Relaxed structures from a DFT study of an O vacancy near the interface of orthorhombic Hf0.5Zr0.5O2(100) on amorphous SiO2

They can include metastable forms and reference structures, such as a clean host or a free molecule. Learned potentials proposed many of the starting structures, and made any amorphous part.

A periodic cell (Hf25O173Si37Zr25, charge +1, net moment 1 μB), relaxed in r2SCAN:
260
Lattice="11.3069 0 0 0.0483 11.343 0 0 0 25.8547" pbc="T T T"
O 9.694 7.963 0.003
O 2.895 5.985 0.124
O 11.213 10.228 0.066
O 6.718 1.05 0.181
O 4.989 7.606 0.17
O 7.287 8.842 0.22
O 9.299 1.884 0.291
O 0.376 6.774 0.284
O 4.855 4.076 0.408
O 2.475 10.873 0.413
Zr 9.108 4.119 0.949
Hf 1.107 4.968 0.948
Hf 3.57 9.172 0.909
Zr 2.419 1.825 0.971
Zr 11.276 8.556 1.216
Zr 4.643 5.805 1.285
Zr 6.787 10.668 1.298
Hf 10.441 0.59 1.412
Hf 5.909 2.758 1.376
Hf 8.209 7.384 1.371
O 8.763 10.753 1.741
O 4.23 1.602 1.84
O 10.92 3.703 1.848
O 6.596 6.171 1.836
O 1.873 8.515 1.877
O 0.906 1.063 2.449
O 7.683 3.321 2.442
O 5.23 10.134 2.43
O 2.011 3.386 2.476
O 3.146 5.582 2.618
O 8.89 5.606 2.578
O 4.171 7.894 2.597
O 9.848 7.93 2.559
O 10.981 10.213 2.682
O 6.493 1.031 2.756
O 0.677 6.214 2.91
O 7.419 8.723 2.913
O 5.269 4.059 3.002
O 9.8 1.604 3.121
O 2.982 10.827 3.392
Zr 0.248 2.84 3.624
Zr 2.422 7.355 3.595
Zr 4.609 0.57 3.701
Zr 7.054 5.126 3.652
Zr 9.205 9.699 3.72
Hf 7.954 1.827 4.021
Hf 3.409 4.104 4.017
Hf 10.289 6.318 4.013
Hf 5.606 8.627 3.953
Hf 1.135 10.872 3.958
O 5.817 6.562 4.441
O 3.503 2.042 4.546
O 10.337 4.258 4.51
O 1.226 8.809 4.506
O 8.068 11.117 4.538
O 0.632 1.24 5.072
O 7.299 3.565 5.067
O 2.749 5.839 5.101
O 9.555 8.108 5.054
O 5.028 10.372 5.115
O 1.647 3.604 5.238
O 8.463 5.844 5.217
O 3.926 8.1 5.232
O 6.179 1.314 5.344
O 10.679 10.406 5.277
O 6.955 8.837 5.649
O 9.213 2.036 5.743
O 4.684 4.284 5.716
O 0.172 6.547 5.716
Zr 2.309 1.93 6.35
Zr 9.114 4.106 6.304
Zr 4.58 6.355 6.266
Zr 0.068 8.654 6.283
Zr 6.857 10.912 6.315
Hf 10.37 0.652 6.643
Hf 8.115 7.45 6.592
Hf 5.863 2.908 6.672
Hf 1.355 5.186 6.661
Hf 3.701 9.65 6.66
O 6.428 6.249 7.096
O 1.937 8.599 7.118
O 4.15 1.759 7.199
O 10.958 4.003 7.174
O 8.686 10.866 7.184
O 0.843 1.151 7.611
O 9.888 7.98 7.644
O 7.633 3.453 7.724
O 3.146 5.698 7.688
O 5.426 10.247 7.71
O 8.781 5.716 7.843
O 4.289 8.019 7.843
O 11.039 10.243 7.837
O 2.002 3.431 7.945
O 6.533 1.185 7.988
O 0.751 6.306 8.345
O 7.514 8.584 8.318
O 3.048 10.868 8.281
O 9.773 1.778 8.429
O 5.24 3.981 8.422
Zr 6.946 5.25 8.924
Zr 2.505 7.457 8.895
Zr 9.216 9.764 8.906
Zr 4.76 0.673 8.987
Zr 0.173 2.923 8.979
Hf 10.206 6.457 9.192
Hf 1.222 10.861 9.153
Hf 5.717 8.736 9.324
Hf 7.937 1.96 9.37
Hf 3.436 4.073 9.374
O 1.213 8.802 9.64
O 5.691 6.64 9.674
O 10.307 4.391 9.828
O 3.528 2.001 9.989
O 8.282 11.306 9.973
O 0.627 1.246 10.121
O 9.61 8.188 10.241
O 2.725 5.856 10.265
O 5.125 10.493 10.291
O 7.302 3.736 10.42
O 8.412 6.013 10.409
O 10.719 10.415 10.371
O 3.895 8.234 10.529
O 6.187 1.487 10.64
O 1.604 3.577 10.639
O 7.036 8.989 10.937
O 11.318 6.582 11.023
O 4.665 4.332 11.058
O 2.27 10.871 11.096
O 9.169 2.239 11.152
Zr 2.18 1.584 11.532
Zr 9.04 4.316 11.516
Zr 4.452 6.442 11.464
Zr 0.154 8.702 11.461
Hf 10.009 0.444 11.685
Zr 6.752 10.999 11.707
Hf 1.23 5.299 11.877
Hf 8.254 7.596 11.854
Hf 5.905 3.079 12.136
O 6.39 6.427 12.155
O 1.861 8.267 12.274
Hf 3.381 9.561 12.312
O 10.867 4.022 12.532
O 0.278 1.512 12.62
O 8.478 11.146 12.608
O 3.014 5.836 12.851
O 9.908 8.221 12.893
O 3.484 0.985 12.962
O 8.783 5.85 13.008
O 10.995 10.365 12.956
O 5.2 10.41 13.117
O 6.092 1.301 13.156
O 7.45 3.853 13.239
O 4.623 7.796 13.178
O 1.892 3.301 13.287
Si 0.276 2.898 13.435
O 7.3 8.342 13.528
O 4.524 3.439 13.584
Si 6.114 7.293 13.573
Si 4.805 0.524 13.806
O 0.804 5.891 13.793
Si 10.36 9.313 14.036
Si 7.815 5.196 14.165
O 2.72 9.898 14.166
Si 2.286 6.15 14.345
Si 3.159 3.528 14.408
O 6.492 6.076 14.62
O 0.336 8.739 14.814
O 11.017 2.686 14.881
O 9.229 9.627 15.145
O 2.889 4.907 15.196
O 2.57 7.474 15.194
Si 1.903 8.957 15.182
O 4.758 0.682 15.427
O 2.854 2.356 15.485
O 8.697 4.996 15.493
O 0.367 0.285 15.98
Si 11.055 1.754 16.205
Si 4.093 1.838 16.387
O 9.546 7.359 16.436
O 5.049 3.159 16.541
O 9.506 1.555 16.616
Si 9.243 8.948 16.637
Si 9.428 5.775 16.729
O 1.823 9.566 16.698
O 10.819 5.006 17.046
Si 0.579 10.495 17.158
O 0.549 2.617 17.31
O 7.494 3.072 17.323
O 7.817 9.14 17.431
O 10.487 9.675 17.403
Si 6.035 3.585 17.754
O 3.665 1.4 17.891
Si 8.694 2.166 17.871
Si 11.094 3.801 18.113
O 6.098 5.165 18.136
O 8.645 5.581 18.11
O 0.904 11.317 18.517
O 8.064 0.949 18.711
O 9.739 3.098 18.702
Si 7.097 8.907 18.896
Si 7.341 5.805 19
O 5.552 2.757 19.056
O 5.481 9.061 19.165
O 0.698 4.307 19.319
O 7.322 7.373 19.312
Si 4.253 1.844 19.357
O 1.31 6.881 19.675
O 7.812 9.943 19.911
Si 8.461 0.05 19.989
Si 0.332 10.925 19.98
O 4.722 0.527 20.141
O 0.552 9.343 20.075
O 10.088 11.247 20.067
O 3.292 2.642 20.411
O 7.472 5.022 20.401
Si 1.176 5.417 20.356
O 3.097 8.729 20.399
Si 1.568 8.216 20.561
Si 4.706 8.785 20.585
O 2.628 5.079 20.952
O 0.998 0.388 21.167
O 5.082 4.341 21.233
O 8.013 0.841 21.3
O 5.208 7.421 21.312
Si 3.569 3.885 21.449
O 0.163 5.511 21.625
Si 4.704 0.142 21.718
Si 6.6 4.584 21.683
O 5.085 9.915 21.69
O 1.108 7.908 22.094
O 7.239 3.228 22.26
O 3.282 0.394 22.387
Si 7.251 1.634 22.44
Si 1.709 0.608 22.583
O 5.758 1.033 22.559
O 6.544 5.753 22.809
Si 0.459 6.589 22.801
Si 5.496 6.989 22.846
O 3.374 3.641 23.049
O 1.4 2.084 23.18
O 4.119 6.622 23.603
O 10.418 6.754 23.672
O 6.197 8.196 23.701
O 1.271 10.871 23.707
O 8.088 1.38 23.81
O 1.621 6.128 23.819
Si 2.51 2.818 24.146
Si 2.845 6.863 24.592
O 3.312 1.709 24.997
O 2.686 8.406 25.079
Si 5.925 8.651 25.203
Si 7.911 1.89 25.301
Si 10.205 6.428 25.257
Si 1.165 11.059 25.29
O 1.869 3.56 25.507
O 10.693 4.788 25.536
O 5.22 10.062 25.607
O 7.421 3.393 25.664
O 0.602 1.185 25.791
O 8.643 5.886 25.8

A periodic cell (Hf25O173Si37Zr25), relaxed in r2SCAN:
260
Lattice="11.3069 0 0 0.0483 11.343 0 0 0 25.8547" pbc="T T T"
O 9.688 7.977 0.006
O 11.194 10.252 0.044
O 2.884 5.994 0.149
O 6.724 1.056 0.178
O 4.963 7.63 0.209
O 7.273 8.839 0.243
O 9.303 1.879 0.293
O 0.356 6.776 0.304
O 4.862 4.089 0.409
O 2.453 10.896 0.392
Zr 2.415 1.836 0.965
Zr 9.109 4.117 0.955
Hf 1.095 4.969 0.957
Hf 3.564 9.249 1.011
Zr 11.288 8.588 1.202
Zr 4.645 5.817 1.296
Zr 6.816 10.681 1.296
Hf 10.459 0.602 1.44
Hf 5.9 2.759 1.38
Hf 8.223 7.39 1.393
O 8.786 10.745 1.747
O 4.234 1.586 1.802
O 10.917 3.687 1.838
O 6.597 6.181 1.848
O 1.867 8.45 1.869
O 7.684 3.313 2.439
O 5.285 10.088 2.412
O 0.929 1.082 2.46
O 2.02 3.404 2.45
O 3.182 5.581 2.648
O 8.894 5.604 2.583
O 4.166 7.899 2.634
O 9.891 7.923 2.561
O 11.024 10.226 2.689
O 6.471 1.02 2.763
O 0.693 6.144 2.924
O 7.462 8.69 2.943
O 5.279 4.041 3.004
O 9.791 1.609 3.121
O 2.993 10.729 3.125
Zr 0.265 2.843 3.628
Zr 2.426 7.334 3.612
Zr 4.562 0.51 3.67
Zr 7.059 5.115 3.654
Zr 9.253 9.698 3.724
Hf 7.944 1.81 4.023
Hf 3.418 4.093 4.029
Hf 10.306 6.303 4.021
Hf 5.637 8.596 3.957
Hf 1.233 10.868 3.991
O 3.486 2.018 4.475
O 10.332 4.244 4.514
O 5.818 6.54 4.456
O 1.232 8.793 4.488
O 8.077 11.101 4.528
O 0.57 1.25 5.045
O 7.297 3.556 5.065
O 2.753 5.824 5.122
O 9.569 8.094 5.056
O 5.048 10.336 5.061
O 1.661 3.571 5.232
O 8.466 5.834 5.219
O 3.929 8.094 5.245
O 10.684 10.391 5.271
O 6.183 1.298 5.352
O 4.69 4.269 5.717
O 0.187 6.53 5.719
O 6.963 8.817 5.661
O 9.19 2.022 5.753
Zr 2.323 1.804 6.294
Zr 9.113 4.09 6.302
Zr 4.576 6.364 6.281
Zr 0.084 8.656 6.275
Zr 6.857 10.894 6.304
Hf 10.375 0.639 6.622
Hf 8.129 7.438 6.59
Hf 3.646 9.71 6.6
Hf 5.865 2.894 6.668
Hf 1.366 5.145 6.663
O 6.432 6.244 7.103
O 1.94 8.579 7.119
O 4.159 1.748 7.184
O 10.952 3.99 7.171
O 8.683 10.853 7.179
O 0.826 1.143 7.608
O 9.894 7.974 7.644
O 7.631 3.448 7.728
O 3.153 5.676 7.697
O 5.398 10.251 7.669
O 8.784 5.707 7.845
O 11.034 10.234 7.837
O 4.28 8.01 7.851
O 6.539 1.172 7.995
O 1.992 3.419 7.966
O 0.757 6.29 8.344
O 7.512 8.586 8.318
O 3.048 10.866 8.311
O 9.769 1.769 8.429
O 5.241 3.967 8.429
Zr 6.944 5.242 8.919
Zr 2.511 7.454 8.88
Zr 9.215 9.759 8.896
Zr 4.753 0.668 8.969
Zr 0.179 2.909 8.965
Hf 1.217 10.857 9.143
Hf 10.214 6.449 9.182
Hf 5.701 8.731 9.291
Hf 7.938 1.954 9.362
Hf 3.426 4.067 9.359
O 1.216 8.797 9.642
O 5.692 6.634 9.678
O 10.311 4.384 9.828
O 3.53 1.993 9.991
O 8.287 11.302 9.979
O 0.629 1.238 10.123
O 9.611 8.181 10.238
O 2.726 5.852 10.266
O 5.142 10.486 10.265
O 7.303 3.73 10.424
O 8.412 6.008 10.406
O 10.717 10.409 10.37
O 3.894 8.232 10.541
O 6.188 1.482 10.643
O 1.604 3.569 10.652
O 7.029 8.98 10.935
O 11.317 6.577 11.022
O 4.664 4.326 11.063
O 2.272 10.864 11.107
O 9.169 2.236 11.156
Zr 2.182 1.581 11.526
Zr 9.045 4.312 11.507
Zr 4.457 6.434 11.457
Zr 0.15 8.697 11.451
Hf 10.005 0.441 11.679
Zr 6.752 10.989 11.692
Hf 8.248 7.594 11.84
Hf 1.234 5.295 11.867
Hf 5.908 3.074 12.126
O 6.394 6.418 12.157
O 1.849 8.26 12.287
Hf 3.373 9.546 12.303
O 10.867 4.022 12.533
O 0.274 1.508 12.625
O 8.477 11.139 12.606
O 3.013 5.834 12.85
O 9.902 8.22 12.889
O 3.48 1.003 12.971
O 8.786 5.847 13.005
O 10.993 10.364 12.955
O 5.185 10.411 13.104
O 6.095 1.297 13.156
O 7.452 3.847 13.243
O 4.623 7.785 13.184
O 1.893 3.301 13.29
Si 0.279 2.897 13.43
O 7.3 8.336 13.529
O 4.533 3.441 13.591
Si 6.116 7.286 13.572
Si 4.803 0.526 13.797
O 0.802 5.886 13.791
Si 10.352 9.312 14.027
Si 7.817 5.193 14.157
O 2.716 9.895 14.168
Si 2.283 6.148 14.339
Si 3.163 3.53 14.403
O 6.496 6.071 14.623
O 0.323 8.743 14.822
O 11.026 2.698 14.884
O 9.221 9.628 15.141
O 2.89 4.908 15.194
O 2.557 7.471 15.198
Si 1.894 8.956 15.177
O 4.76 0.682 15.423
O 2.857 2.364 15.49
O 8.698 5.001 15.494
O 0.369 0.297 15.979
Si 11.062 1.767 16.205
Si 4.099 1.84 16.38
O 9.538 7.366 16.446
O 5.055 3.161 16.543
O 9.512 1.566 16.619
Si 9.235 8.956 16.633
Si 9.422 5.78 16.729
O 1.814 9.567 16.696
O 10.814 5.015 17.053
Si 0.573 10.501 17.151
O 0.549 2.629 17.319
O 7.5 3.083 17.322
O 7.809 9.152 17.433
O 10.478 9.688 17.4
Si 6.039 3.59 17.755
O 3.673 1.403 17.887
Si 8.697 2.174 17.871
Si 11.092 3.812 18.121
O 6.097 5.168 18.146
O 8.641 5.585 18.114
O 0.897 11.327 18.509
O 8.06 0.957 18.708
O 9.738 3.103 18.709
Si 7.091 8.916 18.899
Si 7.34 5.813 19.007
O 5.561 2.757 19.055
O 5.475 9.064 19.179
O 0.685 4.325 19.332
O 7.32 7.383 19.311
Si 4.258 1.85 19.353
O 1.299 6.897 19.687
O 7.805 9.955 19.912
Si 8.455 0.062 19.989
Si 0.328 10.943 19.975
O 4.723 0.533 20.14
O 0.555 9.363 20.074
O 10.082 11.256 20.063
O 3.297 2.654 20.401
O 7.473 5.045 20.415
Si 1.175 5.431 20.369
O 3.094 8.735 20.414
Si 1.561 8.232 20.573
Si 4.703 8.792 20.605
O 2.637 5.092 20.936
O 0.991 0.42 21.153
O 5.085 4.351 21.223
O 8.006 0.856 21.297
O 5.204 7.434 21.339
Si 3.572 3.897 21.443
Si 4.698 0.157 21.721
Si 6.595 4.601 21.694
O 0.181 5.521 21.65
O 5.084 9.931 21.699
O 1.086 7.932 22.1
O 7.238 3.242 22.261
O 3.27 0.408 22.373
Si 7.248 1.648 22.445
Si 1.698 0.636 22.573
O 5.751 1.053 22.556
O 6.526 5.762 22.826
Si 0.46 6.611 22.825
Si 5.483 7.004 22.88
O 3.375 3.657 23.04
O 1.395 2.117 23.158
O 4.107 6.645 23.637
O 10.411 6.763 23.682
O 6.184 8.207 23.734
O 1.246 10.903 23.688
O 8.087 1.389 23.807
O 1.626 6.177 23.843
Si 2.506 2.836 24.141
Si 2.841 6.91 24.643
O 3.303 1.716 24.973
O 2.682 8.447 25.128
Si 5.898 8.665 25.239
Si 7.918 1.896 25.305
Si 10.198 6.435 25.271
Si 1.147 11.084 25.276
O 1.868 3.576 25.494
O 10.688 4.79 25.532
O 5.213 10.086 25.623
O 7.427 3.399 25.658
O 0.593 1.209 25.789
O 8.642 5.891 25.811

A periodic cell (Hf25O173Si37Zr25, charge +1, net moment 1 μB), relaxed in r2SCAN:
260
Lattice="11.3069 0 0 0.0483 11.343 0 0 0 25.8547" pbc="T T T"
O 2.949 5.965 0.064
O 5.054 7.591 0.13
O 9.762 7.945 0.068
O 6.756 1.032 0.202
O 0.462 6.778 0.248
O 7.347 8.859 0.161
O 11.31 10.132 0.183
O 9.348 1.856 0.296
O 4.903 4.092 0.375
O 2.563 10.875 0.389
Hf 3.626 9.148 0.843
Zr 9.131 4.134 0.935
Hf 1.168 4.953 0.902
Zr 2.449 1.792 0.968
Hf 5.929 2.761 1.339
Zr 4.645 5.804 1.286
Hf 8.2 7.392 1.336
Zr 6.762 10.638 1.322
Hf 10.467 0.528 1.438
Zr 11.33 8.44 1.369
O 8.757 10.776 1.75
O 4.258 1.607 1.838
O 6.6 6.189 1.833
O 10.945 3.776 1.851
O 1.955 8.687 1.932
O 7.669 3.331 2.426
O 2.01 3.365 2.442
O 5.056 10.194 2.395
O 0.988 0.989 2.501
O 3.037 5.582 2.548
O 8.892 5.604 2.563
O 4.211 7.835 2.555
O 9.74 7.953 2.598
O 6.506 1.016 2.759
O 7.333 8.849 2.824
O 10.962 10.201 2.76
O 0.619 6.486 2.858
O 5.242 4.118 2.956
O 9.819 1.641 3.086
Zr 0.244 2.862 3.613
Zr 7.048 5.141 3.639
Zr 2.442 7.395 3.597
Zr 4.676 0.624 3.719
Zr 9.184 9.724 3.731
Hf 5.593 8.633 3.93
Hf 7.977 1.853 4.01
Hf 3.396 4.121 3.989
Hf 10.258 6.351 4.024
Hf 1.145 10.92 4.062
O 5.824 6.586 4.438
O 3.492 2.066 4.467
O 10.36 4.29 4.5
O 1.275 8.854 4.517
O 8.093 11.168 4.55
O 7.287 3.582 5.044
O 5.053 10.367 5.023
O 0.475 1.315 5.063
O 2.744 5.854 5.067
O 9.559 8.129 5.066
O 1.661 3.593 5.222
O 8.453 5.861 5.205
O 3.916 8.126 5.212
O 6.148 1.331 5.322
O 10.717 10.416 5.297
O 6.984 8.857 5.597
O 9.171 2.06 5.747
O 4.681 4.301 5.686
O 0.178 6.556 5.697
O 2.506 11.14 5.657
Zr 2.303 1.854 6.299
Zr 9.102 4.121 6.304
Zr 4.567 6.379 6.265
Zr 0.066 8.649 6.294
Zr 6.849 10.922 6.303
Hf 1.351 5.17 6.649
Hf 8.102 7.466 6.592
Hf 3.637 9.719 6.614
Hf 10.347 0.677 6.651
Hf 5.845 2.93 6.665
O 6.419 6.263 7.086
O 1.923 8.605 7.123
O 4.132 1.78 7.181
O 10.943 4.01 7.161
O 8.671 10.866 7.173
O 0.83 1.154 7.607
O 9.878 7.983 7.642
O 7.618 3.469 7.711
O 3.134 5.697 7.664
O 5.394 10.267 7.651
O 8.771 5.725 7.833
O 4.276 8.014 7.832
O 11.022 10.249 7.842
O 1.986 3.432 7.934
O 6.524 1.195 7.966
O 0.744 6.307 8.325
O 7.492 8.604 8.29
O 9.759 1.789 8.42
O 5.227 3.991 8.408
O 3.053 10.855 8.351
Zr 6.938 5.256 8.919
Zr 2.506 7.464 8.881
Zr 9.206 9.768 8.904
Zr 4.745 0.678 8.971
Zr 0.179 2.922 8.969
Hf 10.205 6.454 9.184
Hf 1.213 10.858 9.156
Hf 5.689 8.738 9.29
Hf 7.922 1.964 9.361
Hf 3.418 4.069 9.36
O 1.201 8.797 9.638
O 5.686 6.644 9.666
O 10.301 4.39 9.817
O 3.517 2.001 9.984
O 8.268 11.312 9.957
O 0.616 1.246 10.119
O 2.72 5.856 10.249
O 9.602 8.187 10.23
O 5.142 10.496 10.254
O 7.294 3.739 10.407
O 8.404 6.013 10.397
O 10.704 10.414 10.372
O 3.888 8.238 10.525
O 6.177 1.491 10.626
O 1.595 3.578 10.633
O 7.029 8.984 10.913
O 4.657 4.331 11.046
O 11.308 6.578 11.015
O 9.156 2.237 11.146
O 2.247 10.865 11.116
Zr 2.172 1.581 11.532
Zr 9.036 4.315 11.505
Zr 4.445 6.44 11.453
Zr 0.144 8.7 11.455
Hf 10.005 0.447 11.684
Zr 6.745 10.992 11.685
Hf 8.241 7.598 11.84
Hf 1.224 5.3 11.869
Hf 5.897 3.078 12.125
O 6.382 6.424 12.146
O 1.846 8.251 12.275
Hf 3.36 9.549 12.318
O 10.86 4.021 12.525
O 0.27 1.512 12.62
O 8.471 11.136 12.592
O 3.008 5.831 12.842
O 9.898 8.221 12.883
O 3.477 0.991 12.96
O 8.777 5.85 12.993
O 10.991 10.364 12.954
O 6.088 1.296 13.141
O 5.185 10.408 13.092
O 7.445 3.852 13.228
O 4.613 7.789 13.175
O 1.887 3.297 13.282
Si 0.271 2.899 13.431
O 7.288 8.343 13.514
O 4.521 3.437 13.576
Si 6.107 7.289 13.565
Si 4.802 0.52 13.791
O 0.799 5.881 13.788
Si 10.354 9.308 14.029
Si 7.812 5.194 14.152
O 2.71 9.889 14.172
Si 2.281 6.142 14.338
Si 3.157 3.52 14.402
O 6.492 6.075 14.613
O 0.327 8.731 14.811
O 11.016 2.684 14.879
O 9.223 9.621 15.137
O 2.887 4.899 15.189
O 2.56 7.464 15.194
Si 1.892 8.947 15.186
O 4.756 0.668 15.413
O 2.854 2.348 15.479
O 8.701 4.991 15.477
O 0.375 0.281 15.979
Si 11.059 1.748 16.201
Si 4.093 1.821 16.377
O 9.555 7.353 16.428
O 5.051 3.139 16.534
O 9.511 1.542 16.615
Si 9.245 8.94 16.627
Si 9.431 5.768 16.714
O 1.814 9.554 16.703
O 10.82 4.997 17.037
Si 0.576 10.493 17.16
O 0.553 2.611 17.306
O 7.496 3.05 17.321
O 7.818 9.126 17.416
O 10.481 9.677 17.398
Si 6.036 3.563 17.748
O 3.667 1.377 17.881
Si 8.7 2.151 17.871
Si 11.094 3.794 18.106
O 6.095 5.143 18.126
O 8.642 5.568 18.091
O 0.896 11.319 18.52
O 8.079 0.932 18.716
O 9.742 3.09 18.697
Si 7.106 8.89 18.882
O 5.552 2.733 19.049
Si 7.34 5.785 18.984
O 5.491 9.061 19.142
Si 4.249 1.824 19.349
O 0.695 4.3 19.315
O 7.319 7.354 19.297
O 1.329 6.869 19.655
O 7.829 9.917 19.9
Si 8.468 0.027 19.993
O 0.559 9.32 20.035
Si 0.336 10.904 19.983
O 4.707 0.512 20.149
O 10.095 11.232 20.091
Si 1.18 5.411 20.345
O 3.286 2.629 20.395
O 7.477 4.99 20.378
O 3.112 8.724 20.375
Si 1.584 8.208 20.534
Si 4.72 8.777 20.561
O 2.631 5.068 20.941
O 1.01 0.328 21.192
O 5.087 4.32 21.226
O 8.002 0.805 21.305
O 5.231 7.409 21.272
Si 3.57 3.871 21.431
O 0.162 5.525 21.61
Si 4.706 0.12 21.725
Si 6.61 4.555 21.665
O 5.101 9.896 21.677
O 1.129 7.915 22.072
O 7.245 3.201 22.252
O 3.287 0.342 22.416
Si 7.253 1.608 22.448
Si 1.712 0.547 22.612
O 5.756 1.015 22.568
O 6.57 5.738 22.777
Si 0.475 6.602 22.783
Si 5.529 6.978 22.803
O 3.365 3.622 23.028
O 1.41 2.03 23.199
O 4.149 6.615 23.553
O 10.448 6.789 23.673
O 6.235 8.188 23.652
O 1.268 10.82 23.744
O 8.099 1.354 23.813
O 1.648 6.116 23.777
Si 2.524 2.791 24.132
Si 2.878 6.847 24.539
O 3.36 1.724 25.002
O 2.726 8.386 25.038
Si 5.982 8.642 25.157
Si 7.958 1.857 25.313
Si 10.25 6.445 25.256
Si 1.197 10.989 25.335
O 1.865 3.539 25.482
O 10.717 4.807 25.521
O 5.273 10.05 25.58
O 7.464 3.368 25.652
O 0.624 1.121 25.827
O 8.661 5.9 25.777
